Relaxed surfaces of Mo16Si19Co13 (Amm2)

Miller indices refer to the conventional cell with roughly a = 30.8 Å, b = 4.8 Å, c = 7.9 Å. A slab's termination, or an adsorbate's site, needn't be the most stable one. Unless it was free, the lattice is the bulk crystal's, which may come from another functional.

A (100) slab (13 Co, 16 Mo and 19 Si atoms), relaxed in r2SCAN with the first 32 atoms held:
48
Lattice="4.6302 0 0 -2.1816 4.084 0 0 0 43.9205" pbc="T T F"
Mo 0.084 2.725 12.557
Si -2.18 4.083 13.052
Mo 2.369 1.356 13.549
Co 0.121 1.326 14.949
Co 1.336 3.353 14.949
Si -0.902 3.317 14.957
Mo 2.337 1.375 16.4
Si 4.546 0.051 16.793
Mo 0.137 2.694 17.386
Si 1.3 0.644 18.813
Co 3.609 0.612 18.816
Si 2.493 2.634 18.813
Mo 0.127 2.7 20.255
Si 4.543 0.052 20.826
Mo 2.327 1.381 21.228
Co 0.123 1.327 22.676
Si -0.902 3.317 22.676
Co 1.336 3.35 22.676
Mo 2.327 1.381 24.124
Si 4.543 0.052 24.526
Mo 0.127 2.7 25.097
Si 1.3 0.644 26.539
Co 3.609 0.612 26.536
Si 2.493 2.634 26.539
Mo 0.137 2.694 27.966
Si 4.546 0.051 28.559
Mo 2.337 1.375 28.952
Co 0.121 1.326 30.403
Si -0.902 3.317 30.396
Co 1.336 3.353 30.403
Mo 2.369 1.356 31.803
Si -2.18 4.083 32.3
Si -0.041 1.438 7.29
Si 1.161 3.442 7.29
Co -1.157 3.47 7.409
Mo 2.338 1.374 8.737
Si -2.128 4.052 9.301
Mo 0.095 2.719 9.746
Si 3.357 0.763 11.148
Co 1.124 0.723 11.153
Co 2.34 2.752 11.153
Mo 0.094 2.72 32.805
Co 1.119 0.72 34.2
Si 3.386 0.746 34.211
Co 2.341 2.758 34.2
Mo 0.085 2.725 35.624
Si -2.146 4.063 36.231
Mo 2.349 1.367 36.412

A (100) slab (13 Co, 16 Mo and 19 Si atoms), relaxed in r2SCAN with the first 32 atoms held:
48
Lattice="4.6302 0 0 -2.1816 4.084 0 0 0 43.9249" pbc="T T F"
Si -2.18 4.083 11.623
Mo 0.084 2.725 12.118
Co 1.116 0.729 13.52
Si 3.354 0.765 13.527
Co 2.331 2.756 13.52
Mo 0.116 2.706 14.974
Si -2.095 4.032 15.365
Mo 2.317 1.387 15.954
Si -0.044 1.449 17.386
Si 1.15 3.44 17.386
Co -1.159 3.471 17.386
Mo 2.317 1.387 18.818
Si -2.095 4.032 19.407
Mo 0.116 2.706 19.798
Si 3.354 0.765 21.245
Co 1.116 0.729 21.252
Co 2.331 2.756 21.252
Mo 0.084 2.725 22.653
Si -2.18 4.083 23.148
Mo 2.369 1.356 23.645
Co 0.121 1.326 25.045
Co 1.336 3.353 25.045
Si -0.902 3.317 25.052
Mo 2.337 1.375 26.496
Si 4.546 0.051 26.889
Mo 0.137 2.694 27.482
Si 1.3 0.644 28.909
Co 3.609 0.612 28.912
Si 2.493 2.634 28.909
Mo 0.127 2.7 30.351
Si 4.543 0.052 30.922
Mo 2.327 1.381 31.324
Mo 0.099 2.717 7.51
Si 4.597 0.02 7.693
Mo 2.366 1.357 8.299
Co 0.111 1.325 9.723
Si -0.935 3.336 9.711
Co 1.332 3.362 9.723
Mo 2.358 1.362 11.118
Co 0.115 1.332 32.771
Si -0.905 3.318 32.772
Co 1.328 3.355 32.771
Mo 2.35 1.367 34.173
Si 4.571 0.035 34.63
Mo 0.1 2.716 35.171
Co 3.601 0.617 36.521
Si 1.283 0.643 36.636
Si 2.486 2.65 36.636

A (011) slab (39 Co, 48 Mo and 57 Si atoms), relaxed in r2SCAN with the first 56 atoms held:
144
Lattice="4.6302 0 0 0 30.7722 0 0 0 26.8321" pbc="T T F"
Si 2.536 1.85 11.32
Si 2.533 5.883 11.322
Si 2.533 24.889 11.322
Si 2.536 28.922 11.32
Si 2.447 9.624 11.374
Si 2.362 13.365 11.425
Si 2.362 17.407 11.425
Si 2.447 21.149 11.374
Co 1.426 15.386 11.986
Si 3.747 15.386 12.017
Si 1.169 0 12.14
Co 3.561 0 12.107
Si 1.169 7.719 12.14
Co 3.562 7.727 12.104
Co 3.562 23.045 12.104
Si 1.169 23.053 12.14
Mo 0.183 10.119 12.731
Co 2.566 11.52 12.701
Co 2.566 19.252 12.701
Mo 0.183 20.654 12.731
Mo 0.14 2.421 12.757
Si 2.404 3.863 12.823
Mo 0.13 5.29 12.763
Mo 0.151 12.974 12.751
Mo 0.151 17.798 12.751
Mo 0.13 25.482 12.763
Si 2.404 26.909 12.823
Mo 0.14 28.351 12.757
Si 0.311 15.386 14.008
Co 0.144 0 14.129
Mo 2.57 1.448 14.076
Mo 2.56 6.276 14.082
Co 0.146 7.727 14.131
Mo 2.528 9.127 14.101
Mo 2.58 13.954 14.07
Mo 2.58 16.818 14.07
Mo 2.528 21.645 14.101
Co 0.146 23.045 14.131
Mo 2.56 24.496 14.082
Mo 2.57 29.324 14.076
Si 1.544 11.527 14.691
Co 3.781 11.52 14.728
Si 1.544 19.245 14.691
Co 3.781 19.252 14.728
Co 1.288 3.86 14.845
Si 3.597 3.863 14.813
Co 1.288 26.912 14.845
Si 3.597 26.909 14.813
Si 0.355 1.85 15.404
Si 0.352 5.883 15.406
Si 0.352 24.889 15.406
Si 0.355 28.922 15.404
Si 0.265 9.624 15.458
Si 0.18 13.365 15.509
Si 0.18 17.407 15.509
Si 0.265 21.149 15.458
Si 0.129 9.576 7.497
Si 0.026 13.435 7.481
Si 4.627 17.483 7.504
Si 1.322 15.45 7.745
Co 3.659 15.429 7.932
Co 1.199 7.69 8.02
Co 1.222 22.875 8.017
Co 1.216 30.757 8.049
Si 3.542 -0.001 8.13
Si 3.509 7.567 8.083
Si 3.55 23.157 8.121
Si 4.541 3.841 8.533
Co 0.114 11.519 8.529
Si 4.542 26.912 8.533
Co 0.129 19.417 8.585
Mo 2.411 10.057 8.724
Mo 2.34 13.039 8.731
Mo 2.349 17.774 8.739
Mo 2.313 2.373 8.804
Mo 2.305 5.281 8.812
Mo 2.386 20.728 8.802
Mo 2.317 25.462 8.811
Mo 2.317 28.392 8.8
Si 2.456 15.398 9.852
Mo 0.115 1.497 9.965
Mo 0.123 6.206 9.972
Co 2.344 7.731 10.042
Mo 0.149 13.984 10.035
Mo 0.149 16.827 10.035
Mo 0.11 21.65 10.029
Co 2.322 23.047 10.049
Mo 0.133 24.567 9.976
Mo 0.115 29.266 9.964
Mo 0.109 9.105 10.057
Co 2.301 30.768 10.061
Co 1.342 11.519 10.609
Si 3.739 11.529 10.558
Si 3.736 19.24 10.577
Co 1.332 19.271 10.63
Si 1.117 26.917 10.649
Si 1.117 3.847 10.655
Co 3.475 3.859 10.793
Co 3.47 26.912 10.786
Co 3.87 15.384 16.041
Co 1.396 0.007 16.204
Co 1.383 7.745 16.202
Si 1.597 15.377 16.17
Co 1.374 23.039 16.218
Si 3.632 0.006 16.289
Si 3.609 7.716 16.254
Si 3.607 23.047 16.27
Mo 2.579 2.453 16.792
Mo 2.572 5.305 16.795
Mo 2.603 10.126 16.799
Co 0.389 11.516 16.783
Co 0.37 19.252 16.788
Mo 2.606 20.623 16.774
Mo 2.574 25.493 16.795
Mo 2.581 28.342 16.792
Mo 2.584 13.03 16.855
Mo 2.591 17.732 16.863
Si 0.27 3.879 16.975
Si 0.269 26.908 16.97
Mo 0.329 9.199 18.03
Mo 0.393 13.927 18.018
Mo 0.404 16.801 18.018
Mo 0.406 1.517 18.098
Mo 0.37 6.254 18.092
Mo 0.305 21.573 18.106
Mo 0.384 24.542 18.098
Mo 0.41 29.284 18.094
Co 2.586 7.896 18.248
Co 2.628 0.024 18.28
Si 2.794 15.367 18.296
Co 2.603 23.022 18.295
Si 3.794 11.624 18.713
Co 1.492 11.33 18.818
Si 3.835 19.084 18.75
Co 1.513 19.215 18.814
Co 3.702 3.908 18.89
Co 3.709 26.916 18.892
Si 1.407 3.928 19.077
Si 1.401 26.916 19.074
Si 2.726 5.961 19.328
Si 2.589 21.09 19.34
Si 2.713 1.922 19.361
Si 2.706 24.924 19.354
Si 2.722 28.905 19.362

A (111) slab (39 Co, 48 Mo and 57 Si atoms), relaxed in r2SCAN with the first 58 atoms held:
144
Lattice="4.6302 0 0 2.1816 31.042 0 0 0 27.3112" pbc="T T F"
Mo 4.494 25.615 11.339
Si 4.715 5.838 11.38
Si 1.277 11.528 11.415
Co 3.514 11.516 11.45
Co 3.294 30.945 11.384
Si 5.532 30.941 11.418
Mo 2.313 16.854 11.494
Si 2.137 27.022 11.586
Mo 4.504 28.46 11.71
Si 4.628 9.54 11.924
Mo 2.261 21.635 12.161
Mo 2.322 2.218 12.347
Co 1.113 7.564 12.398
Si 3.351 7.551 12.433
Si 5.907 19.178 12.43
Co 4.51 23.019 12.374
Si 4.543 13.242 12.467
Co 3.514 19.181 12.467
Mo 2.293 24.464 12.516
Si 4.585 3.639 12.602
Mo 2.312 5.061 12.731
Si 4.543 17.249 12.998
Mo 2.303 29.251 13.146
Mo 2.364 9.852 13.335
Si 1.299 15.168 13.32
Co 3.608 15.172 13.289
Si 4.628 20.965 13.44
Co 4.507 30.679 13.389
Mo 0.122 1.08 13.527
Co 4.748 11.245 13.489
Si 3.33 26.76 13.559
Co 5.651 26.759 13.59
Mo 2.332 12.68 13.729
Si 4.715 24.68 13.881
Mo 4.742 5.865 14.168
Co 2.328 7.297 14.407
Mo 2.332 17.462 14.364
Co 5.743 22.748 14.414
Si 4.718 28.678 14.41
Co 4.748 18.91 14.506
Si 3.351 22.751 14.45
Si 1.149 3.377 14.575
Co 3.47 3.37 14.606
Mo 4.71 8.689 14.562
Mo 2.364 20.295 14.721
Si 2.536 1.304 14.897
Mo 4.762 13.478 15.166
Si 2.492 14.906 15.293
Si 2.533 5.301 15.429
Mo 2.312 25.078 15.387
Co 5.743 30.408 15.433
Co 1.333 10.979 15.498
Si 3.725 10.991 15.463
Mo 4.762 16.317 15.543
Si 3.35 30.404 15.466
Si 4.585 26.485 15.634
Mo 2.322 27.922 15.759
Si 2.447 9.002 15.973
Si 4.245 27.571 7.347
Co 3.389 0.421 7.366
Si 1.087 0.447 7.452
Mo 2.021 26.21 7.551
Mo 2.047 29.049 7.812
Mo 4.589 22.225 8.332
Co 2.039 23.597 8.315
Mo 4.494 2.699 8.429
Si 2.089 4.202 8.351
Si 1.1 7.986 8.439
Co 3.401 8.277 8.372
Si 3.553 19.624 8.387
Co 5.782 19.767 8.4
Mo 4.458 25.112 8.538
Si 2.172 13.694 8.581
Mo 4.498 5.607 8.817
Si 2.089 17.74 8.954
Si 3.478 15.699 9.071
Mo 4.461 29.754 9.082
Co 1.191 15.663 9.267
Si 2.275 21.489 9.338
Co 4.474 0.183 9.37
Mo 4.564 10.307 9.437
Co 2.298 11.633 9.406
Mo 2.291 1.679 9.464
Si 5.448 27.351 9.463
Co 3.186 27.331 9.594
Mo 4.521 13.237 9.769
Si 2.247 25.246 9.866
Mo 2.313 6.338 10.088
Mo 4.517 18.006 10.274
Co 3.308 23.307 10.346
Si 3.296 3.921 10.447
Co 4.502 7.835 10.363
Si 5.581 23.289 10.438
Si 2.252 29.218 10.392
Mo 2.296 9.229 10.529
Co 2.296 19.465 10.474
Co 1.019 3.905 10.585
Mo 4.579 20.841 10.641
Si 4.707 1.851 10.874
Mo 2.327 14.006 11.167
Si 4.625 15.466 11.165
Mo 4.678 21.087 16.238
Mo 0.134 1.7 16.344
Si 3.676 18.643 16.44
Co 2.331 22.463 16.404
Si 1.158 7.014 16.528
Co 3.557 7.03 16.477
Si 2.373 12.712 16.484
Co 1.319 18.629 16.531
Mo 4.742 23.914 16.602
Si 2.451 3.094 16.713
Mo 4.755 4.522 16.726
Si 2.375 16.691 17.008
Mo 4.772 28.69 17.122
Mo 4.789 9.355 17.346
Co 1.437 14.611 17.281
Si 3.81 14.604 17.408
Mo 2.589 0.584 17.512
Co 2.552 10.71 17.536
Si 2.351 20.44 17.542
Co 2.374 30.138 17.474
Co 3.459 26.24 17.591
Si 5.781 26.194 17.723
Mo 4.786 12.197 17.796
Si 2.546 24.176 17.927
Mo 2.565 5.293 18.142
Mo 4.801 16.841 18.344
Si 2.45 28.13 18.352
Co 4.785 6.775 18.54
Mo 2.488 8.235 18.543
Mo 4.669 19.701 18.55
Co 3.477 22.157 18.479
Si 5.705 22.304 18.493
Co 1.259 2.837 18.616
Co 2.583 18.338 18.563
Si 0.268 0.809 18.818
Si 3.58 2.815 18.798
Mo 2.584 12.968 19.065
Si 4.887 4.751 19.337
Mo 2.599 15.739 19.329
Si 1.389 10.616 19.506
Si 4.998 14.395 19.539
Co 3.698 10.486 19.552
Si 4.772 8.554 19.827

A (001) slab (39 Co, 48 Mo and 57 Si atoms), relaxed in r2SCAN with the first 56 atoms held:
144
Lattice="4.7618 0 0 0 30.7722 0 0 0 26.4935" pbc="T T F"
Si 2.381 1.85 11.157
Si 2.381 5.883 11.16
Si 2.381 24.889 11.16
Si 2.381 28.922 11.157
Si 2.381 9.624 11.261
Si 2.381 21.149 11.261
Si 2.381 13.365 11.36
Si 2.381 17.407 11.36
Co 1.182 11.52 11.841
Co 3.58 11.52 11.841
Co 1.182 19.252 11.841
Co 3.58 19.252 11.841
Si 1.16 3.863 12.043
Si 3.601 3.863 12.043
Si 1.16 26.909 12.043
Si 3.601 26.909 12.043
Mo 0 1.448 12.545
Mo 0 13.954 12.533
Co 2.381 15.386 12.451
Mo 0 16.818 12.533
Mo 0 29.324 12.545
Mo 0 6.276 12.556
Mo 0 9.127 12.594
Mo 0 21.645 12.594
Mo 0 24.496 12.556
Si 2.381 0 12.751
Si 2.381 7.719 12.751
Si 2.381 23.053 12.751
Si 0 11.527 13.741
Si 0 19.245 13.741
Mo 2.381 2.421 13.95
Mo 2.381 10.119 13.901
Mo 2.381 12.974 13.938
Mo 2.381 17.798 13.938
Mo 2.381 20.654 13.901
Mo 2.381 28.351 13.95
Co 0 3.86 14.039
Mo 2.381 5.29 13.962
Mo 2.381 25.482 13.962
Co 0 26.912 14.039
Si 1.22 15.386 14.447
Si 3.541 15.386 14.447
Co 1.202 0 14.653
Co 3.56 0 14.653
Co 1.199 7.727 14.651
Co 3.562 7.727 14.651
Co 1.199 23.045 14.651
Co 3.562 23.045 14.651
Si 0 1.85 15.128
Si 0 5.883 15.131
Si 0 24.889 15.131
Si 0 28.922 15.128
Si 0 9.624 15.232
Si 0 21.149 15.232
Si 0 13.365 15.331
Si 0 17.407 15.331
Si 0 9.702 7.382
Si 0 13.392 7.476
Si 0 17.413 7.51
Co 1.214 11.538 7.924
Co 3.548 11.538 7.924
Co 1.173 19.344 8.007
Co 3.589 19.344 8.007
Si 1.199 3.83 8.077
Si 3.563 3.83 8.077
Si 1.201 26.927 8.087
Si 3.561 26.927 8.087
Co 0 15.385 8.511
Si 0 -0.002 8.639
Si 0 7.627 8.63
Mo 2.381 9.06 8.596
Si 0 23.107 8.637
Mo 2.381 1.435 8.697
Mo 2.381 6.213 8.701
Mo 2.381 13.902 8.684
Mo 2.381 16.919 8.653
Mo 2.381 21.66 8.703
Mo 2.381 24.532 8.696
Mo 2.381 29.33 8.699
Si 2.381 11.508 9.774
Si 2.381 19.226 9.81
Mo 0 20.687 9.816
Mo 0 5.329 9.943
Mo 0 10.096 9.949
Mo 0 2.371 9.958
Mo 0 12.954 9.991
Mo 0 17.771 10.037
Mo 0 25.438 9.95
Mo 0 28.398 9.957
Co 2.381 3.847 10.159
Co 2.381 26.918 10.156
Si 1.171 15.384 10.445
Si 3.59 15.384 10.445
Co 1.175 0 10.675
Co 3.587 0 10.675
Co 1.173 7.741 10.651
Co 3.589 7.741 10.651
Co 1.175 23.04 10.663
Co 3.587 23.04 10.663
Co 1.205 11.514 15.83
Co 3.556 11.514 15.83
Co 1.207 19.268 15.842
Co 3.555 19.268 15.842
Si 1.209 3.86 16.046
Si 3.553 3.86 16.046
Si 1.212 26.909 16.036
Si 3.549 26.909 16.036
Co 0 15.38 16.329
Mo 2.381 1.418 16.499
Mo 2.381 6.24 16.453
Mo 2.381 13.905 16.531
Mo 2.381 16.86 16.538
Mo 2.381 21.621 16.543
Mo 2.381 24.486 16.494
Mo 2.381 29.35 16.494
Si 0 -0.001 16.723
Si 0 7.699 16.681
Mo 2.381 9.158 16.676
Si 0 23.035 16.717
Mo 0 2.367 17.807
Mo 0 5.388 17.836
Mo 0 10.125 17.79
Mo 0 12.996 17.798
Mo 0 17.744 17.791
Mo 0 25.43 17.808
Mo 0 28.409 17.808
Si 2.381 11.579 17.855
Si 2.381 19.153 17.863
Mo 0 20.589 17.898
Co 2.381 3.852 17.974
Co 2.381 26.919 17.975
Si 1.181 15.372 18.407
Si 3.58 15.372 18.407
Co 1.209 7.813 18.483
Co 3.553 7.813 18.483
Co 1.179 0.005 18.579
Co 3.583 0.005 18.579
Co 1.167 23.066 18.566
Co 3.595 23.066 18.566
Si 2.381 1.87 19.021
Si 2.381 5.881 18.979
Si 2.381 24.923 19.007
Si 2.381 28.908 19.013
Si 2.381 21.23 19.109
